Relaxed structures: amorphous Co61Fe18B13Y8

A learned potential made each cell by melting and quenching, and DFT then relaxed it at 0 K.

A cell of the glass, with its volume free (13 B, 61 Co, 18 Fe and 8 Y atoms), relaxed in r2SCAN:
100
Lattice="10.5822 0 0 0 10.5822 0 0 0 10.5822" pbc="T T T"
Fe 9.63 6.637 0.015
Fe 0.652 0.636 0.066
Fe 0.886 4.859 0.066
Co 6.034 4.282 0.176
B 3.072 7.779 0.341
Co 0.122 8.851 0.255
Co 1.821 2.724 0.418
Fe 8.811 4.204 0.445
Co 5.033 6.549 0.361
Co 3.27 0.918 0.523
Co 7.03 2.274 0.499
Fe 4.584 9.111 0.863
B 10.549 3.09 0.998
Co 9.053 1.8 1.19
Fe 3.384 4.63 1.301
Co 7.416 5.965 1.279
Co 8.583 8.168 1.44
Fe 1.478 6.692 1.504
Co 5.09 2.592 1.573
Co 9.873 10.166 1.983
Co 9.708 5.709 2.134
Y 7.033 10.461 2.174
Co 0.633 1.638 2.323
Co 3.84 7.017 2.322
Fe 6.199 7.678 2.282
Y 2.083 9.622 2.278
Co 4.444 0.557 2.44
Co 1.147 4.131 2.353
Co 5.49 5.067 2.409
Co 2.87 2.296 2.484
Co 10.479 7.901 2.829
Co 7.099 2.647 3.029
Fe 9.542 3.428 2.964
B 2.375 5.638 3.019
Co 9.207 1.201 3.533
Co 7.672 4.918 3.488
B 2.72 4.022 3.606
Co 4.577 9.078 3.56
Co 8.305 7.201 3.724
Co 4.669 3.094 3.876
Co 2.169 7.423 3.977
Co 0.504 0.059 4.312
Co 5.896 6.73 4.324
Co 8.996 9.451 4.276
Co 1.3 2.596 4.372
Co 3.852 5.492 4.366
Co 5.523 0.861 4.466
B 5.767 4.736 4.518
Co 3.136 1.075 4.688
Co 6.686 9.025 4.712
B 8.525 3.688 4.848
Y 0.271 5.308 4.912
Co 7.636 0.798 5.049
Co 0.268 8.279 5.076
Co 2.388 9.435 5.286
Co 9.863 2.408 5.432
B 4.332 10.002 5.387
Co 6.695 3.207 5.456
Co 3.056 3.555 5.572
Co 4.123 7.773 5.582
B 9.646 0.414 5.797
Fe 7.631 5.473 5.776
B 1.992 7.566 6.037
Co 8.825 7.592 6.109
Co 1.159 1.056 6.227
Fe 4.877 1.917 6.442
Co 5.211 5.281 6.498
Fe 6.425 7.571 6.493
Co 2.892 5.796 6.569
Fe 5.94 10.082 6.723
B 2.773 1.902 6.823
Co 8.379 9.789 6.788
Co 8.866 3.856 6.979
Co 3.397 0.006 7.128
Fe 7.465 1.642 7.147
B 9.331 5.955 7.118
Co 1.062 3.339 7.209
Co 0.648 6.714 7.283
Co 9.834 1.56 7.634
Y 0.627 9.477 7.664
Co 3.504 3.463 7.818
Co 5.948 3.468 7.974
Y 4.074 7.91 8.35
Co 7.055 8.784 8.385
Co 9.218 7.706 8.493
Co 2.061 5.308 8.609
Co 10.148 5.111 8.714
Co 2.078 1.41 8.776
Y 7.264 5.849 8.839
Co 8.054 2.908 9.096
B 1.817 3.421 9.142
Fe 4.442 5.154 9.12
Y 5.281 0.673 9.28
Co 10.424 2.816 9.514
Fe 1.26 7.294 9.61
Y 8.632 10.515 9.715
Fe 2.51 9.7 9.906
Fe 3.942 3.057 10.109
B 2.917 6.147 10.356
Co 6.67 8.282 10.563

A cell of the glass, with its volume free (13 B, 61 Co, 18 Fe and 8 Y atoms), relaxed in r2SCAN:
100
Lattice="10.5691 0 0 0 10.5691 0 0 0 10.5691" pbc="T T T"
Y 1.759 6.51 0.059
Co 5.329 3.677 0.23
Fe 5.41 10.223 0.387
Fe 9.547 1.687 0.565
Co 2.959 4.033 0.573
Y 5.13 6.933 0.601
Fe 0.411 3.847 0.705
Co 2.912 8.822 1.081
Co 9.538 5.844 1.189
Co 7.601 0.076 1.323
Co 0.231 8.379 1.4
Co 1.843 1.58 1.519
Fe 6.74 2.223 1.509
Co 7.115 5.086 1.523
Co 4.217 1.961 1.587
B 3.607 10.552 1.801
Y 7.916 8.049 1.958
Co 9.806 10.403 2.038
Co 9.065 3.745 2.208
Fe 4.75 4.366 2.357
Co 3.321 6.391 2.623
B 1.854 7.865 2.635
Fe 1.531 10.099 2.662
Co 5.627 10.504 2.732
Co 0.103 2.07 2.87
Co 0.466 6.348 2.942
Co 5.874 6.299 3.106
Co 8.418 1.613 3.172
Fe 3.88 8.73 3.242
Y 2.027 3.963 3.281
Co 8.739 5.956 3.555
Co 3.4 0.621 3.684
Co 4.78 2.419 3.827
Fe 10.382 8.444 3.878
Co 8.217 10.001 3.903
Y 6.979 3.898 4.14
Co 10.403 0.3 4.307
Co 9.935 4.079 4.383
B 4.375 6.816 4.409
Fe 6.261 8.788 4.48
B 1.708 0.953 4.551
Co 6.5 0.966 4.557
Fe 2.229 6.871 4.595
B 4.727 10.204 4.729
Co 4.237 4.749 4.844
Co 1.985 9.341 4.883
Co 0.609 2.482 5.327
Co 0.027 6.25 5.397
Co 6.172 6.617 5.361
Co 8.395 7.805 5.42
Co 2.929 2.463 5.462
B 9.315 9.771 5.608
Co 4.209 8.414 5.727
Co 8.526 5.29 5.876
B 7.602 9.836 5.882
Fe 3.41 0.244 6.235
Fe 5.259 2.324 6.199
Co 1.824 4.86 6.171
Y 8.61 1.906 6.291
Co 0.128 8.425 6.271
Fe 0.601 0.246 6.495
Co 5.751 10.39 6.524
Co 6.036 4.569 6.657
Co 4.22 6.242 6.761
Co 2.227 7.457 6.793
Co 10.243 4.271 7.029
B 7.277 6.239 6.954
B 2.039 9.376 6.996
Fe 6.653 8.31 7.129
Co 3.647 3.95 7.229
B 3.411 1.95 7.42
Co 1.349 2.466 7.523
Co 8.873 9.487 7.605
Co 8.862 7.052 7.828
Co 0.571 6.411 7.907
B 2.601 5.824 7.956
Co 7.885 4.569 8.213
Co 2.224 0.393 8.337
Co 4.789 0.876 8.39
Fe 5.745 3.247 8.523
Co 6.089 6.424 8.495
Co 0.62 8.897 8.51
Y 3.998 8.71 8.647
Fe 10.273 0.642 8.742
Co 9.851 2.928 8.928
Co 1.594 4.311 8.913
Y 7.377 0.93 9.159
Co 4.161 5.162 9.161
Co 3.44 2.659 9.336
Fe 9.895 5.22 9.421
Co 7.283 8.557 9.556
B 6.44 4.892 9.788
Co 9.756 7.624 9.946
Co 1.276 2.08 9.963
Co 7.858 6.278 10.092
B 5.048 1.713 10.248
Co 9.304 9.78 10.328
Co 3.297 0.449 10.407
Co 8.187 3.699 10.508
Fe 1.133 10.134 10.565

A cell of the glass, with its volume free (13 B, 61 Co, 18 Fe and 8 Y atoms), relaxed in r2SCAN:
100
Lattice="10.565 0 0 0 10.565 0 0 0 10.565" pbc="T T T"
Fe 3.968 5.18 0.182
Y 6.389 7.464 0.22
Co 6.492 4.477 0.435
Co 0.155 2.147 0.516
Fe 2.529 10.114 0.453
Co 1.963 3.684 0.665
Co 8.76 0.725 0.811
Co 6.383 1.899 0.804
Co 4.731 0.235 1.003
Co 10.113 4.523 1.132
Fe 8.377 3.14 1.239
Co 1.594 5.946 1.192
Y 9.667 7.407 1.441
Co 4.706 3.417 1.614
Co 1.833 8.12 1.635
Fe 0.378 10.287 1.575
B 3.538 6.698 1.658
Co 4.245 8.627 1.736
Co 6.799 10.127 1.848
Co 7.71 5.594 2.058
B 7.579 1.342 2.427
Co 5.296 5.704 2.353
Y 2.531 1.752 2.566
Co 2.958 4.891 2.716
B 9.01 4.454 2.943
Fe 6.95 3.533 3
Fe 8.95 10.163 2.951
Co 0.692 4.534 3.061
Fe 5.556 1.566 3.156
Fe 2.336 9.516 3.307
Co 4.899 9.96 3.509
Y 9.829 2.144 3.551
B 0.485 10.51 3.642
Co 1.212 6.657 3.67
Co 0.004 8.619 3.706
Y 7.221 7.986 3.829
Co 4.537 3.863 3.902
Co 9.354 6.153 3.873
Y 3.885 7.24 4.351
Fe 7.275 0.41 4.495
Co 6.361 5.342 4.621
Co 2.103 3.597 4.802
Co 8.38 3.992 5.038
Fe 1.538 0.848 5.106
Co 3.949 1.935 5.116
Co 6.294 2.818 5.149
Co 0.033 4.83 5.281
Co 3.494 10.101 5.327
B 5.44 0.684 5.563
Fe 9.567 10.299 5.606
Co 10.142 7.543 5.679
Co 1.537 8.908 5.816
Co 5.616 9.206 5.838
Co 1.722 6.296 5.935
Fe 8.284 6.118 6.023
Co 0.226 2.521 6.074
Co 8.132 1.857 6.27
Co 5.981 6.904 6.39
Y 4.174 4.617 6.572
Co 7.957 8.633 6.583
Fe 2.506 2.181 6.923
Co 5.612 2.131 7.182
Co 1.327 4.334 7.206
Co 6.918 4.346 7.152
Co 6.773 0.107 7.342
Co 0.879 0.244 7.264
B 9.777 1.538 7.345
Co 9.392 3.975 7.284
Co 3.732 7.976 7.27
B 1.353 7.558 7.374
Fe 4.176 0.011 7.473
Fe 10.186 6.113 7.703
Co 10.241 8.642 7.786
Co 5.96 8.558 8.128
Co 8.961 10.535 8.08
Co 2.53 6.204 8.249
Co 7.608 6.681 8.186
B 4.016 2.233 8.376
Fe 0.635 2.395 8.647
Fe 2.015 9.093 8.635
Co 5.113 6.104 8.704
B 7.998 8.683 8.696
Co 2.601 0.913 9.022
Co 2.753 3.719 8.978
B 6.914 5.063 9.089
Y 8.093 2.471 9.164
Fe 5.343 3.594 9.188
Co 5.4 0.967 9.28
B 9.109 7.356 9.284
Co 0.297 4.526 9.491
Co 4.349 9.353 9.628
Co 0.389 0.219 9.656
Co 0.593 7.166 9.658
B 2.001 5.46 9.928
Co 8.714 5.428 9.974
Co 7.104 10.179 9.959
Co 9.34 9.208 10.128
Co 3.129 7.433 10.225
Co 3.761 2.191 10.546
B 0.835 8.95 10.54

A cell of the glass, with its volume free (13 B, 61 Co, 18 Fe and 8 Y atoms), relaxed in r2SCAN:
100
Lattice="10.5801 0 0 0 10.5801 0 0 0 10.5801" pbc="T T T"
Co 8.98 0.473 0.061
Fe 4.449 0.716 0.332
Fe 1.407 3.713 0.262
Co 7.48 6.625 0.313
B 10.466 9.357 0.289
Fe 9.27 4.727 0.487
Co 3.372 5.385 0.577
Co 5.229 7.123 0.617
Co 3.748 3.167 0.801
Co 7.616 3.042 0.851
Co 3.515 9.069 0.863
Co 10.034 2.333 1.049
Co 5.793 4.623 1.038
Co 8.694 8.857 1.049
B 1.522 9.579 0.972
Co 6.086 9.553 1.206
Co 0.629 5.729 1.335
Fe 2.54 7.163 1.707
Co 0.306 8.029 1.79
Y 2.095 1.42 1.917
Fe 5.472 2.079 2.027
B 7.685 4.855 2.04
Co 10.525 10.397 1.975
B 4.374 6.104 2.152
Co 8.941 6.5 2.228
Co 4.406 10.343 2.602
Y 7.977 0.629 2.666
Co 1.987 4.393 2.678
Fe 7.271 8.1 2.732
Co 4.752 8.029 2.814
Co 4.26 4.207 2.915
B 9.483 8.916 2.928
Co 6.187 6.005 2.95
Fe 2.238 9.192 3.008
Co 6.704 3.627 3.316
Y 9.781 3.557 3.524
B 5.212 0.893 3.93
Co 3.538 6.249 4.051
Y 0.472 6.899 4.149
Co 6.152 9.664 4.071
Co 3.221 0.535 4.43
Fe 8.041 5.667 4.406
Co 4.522 2.625 4.544
Fe 2.157 2.57 4.572
Co 8.63 8.372 4.618
Y 0.312 0.055 4.813
Co 3.674 8.658 4.77
Co 6.761 1.597 4.901
Co 1.666 4.743 4.993
Co 5.26 4.801 5.198
Co 7.255 3.728 5.672
Y 6.211 7.462 5.651
Co 7.81 10.207 5.785
Co 5.089 0.045 5.953
B 2.851 9.978 6.01
Co 1.737 8.251 6.128
Co 8.707 1.927 6.298
Co 9.469 4.25 6.322
Co 9.358 6.576 6.298
Co 0.71 2.627 6.447
Co 3.208 3.708 6.411
Co 5.336 2.516 6.697
Co 9.526 8.917 6.729
B 6.691 0.958 6.892
Fe 2.988 1.255 6.87
Y 3.382 6.385 6.919
Co 7.468 5.458 7.187
Fe 0.927 4.936 7.385
Co 10.123 0.581 7.486
Co 3.939 9.076 7.49
Co 1.429 9.951 7.562
Fe 6.417 9.425 7.685
Fe 5.372 4.64 7.763
Co 0.387 7.394 7.939
B 2.034 2.995 7.984
Fe 7.207 2.722 8.094
B 3.922 2.839 8.092
B 1.364 1.349 8.204
Co 8.203 7.492 8.214
Co 8.013 0.408 8.339
B 2.216 8.267 8.288
Fe 5.021 0.831 8.409
Co 9.372 5.49 8.657
Co 5.861 7.011 8.696
Y 9.895 2.824 8.971
Co 3.134 4.427 9.013
Co 9.751 9.278 9.025
Fe 2.847 10.137 9.416
Co 2.859 1.95 9.549
Co 7.166 4.706 9.514
Co 1.248 5.81 9.632
Co 3.49 7.255 9.581
Co 5.081 9.198 9.645
Co 5.361 3 9.707
B 4.94 5.449 9.79
Co 7.349 8.887 9.807
Co 0.722 0.412 9.986
Co 1.408 8.236 10.097
Fe 6.742 0.998 10.287
Fe 9.808 7.172 10.305
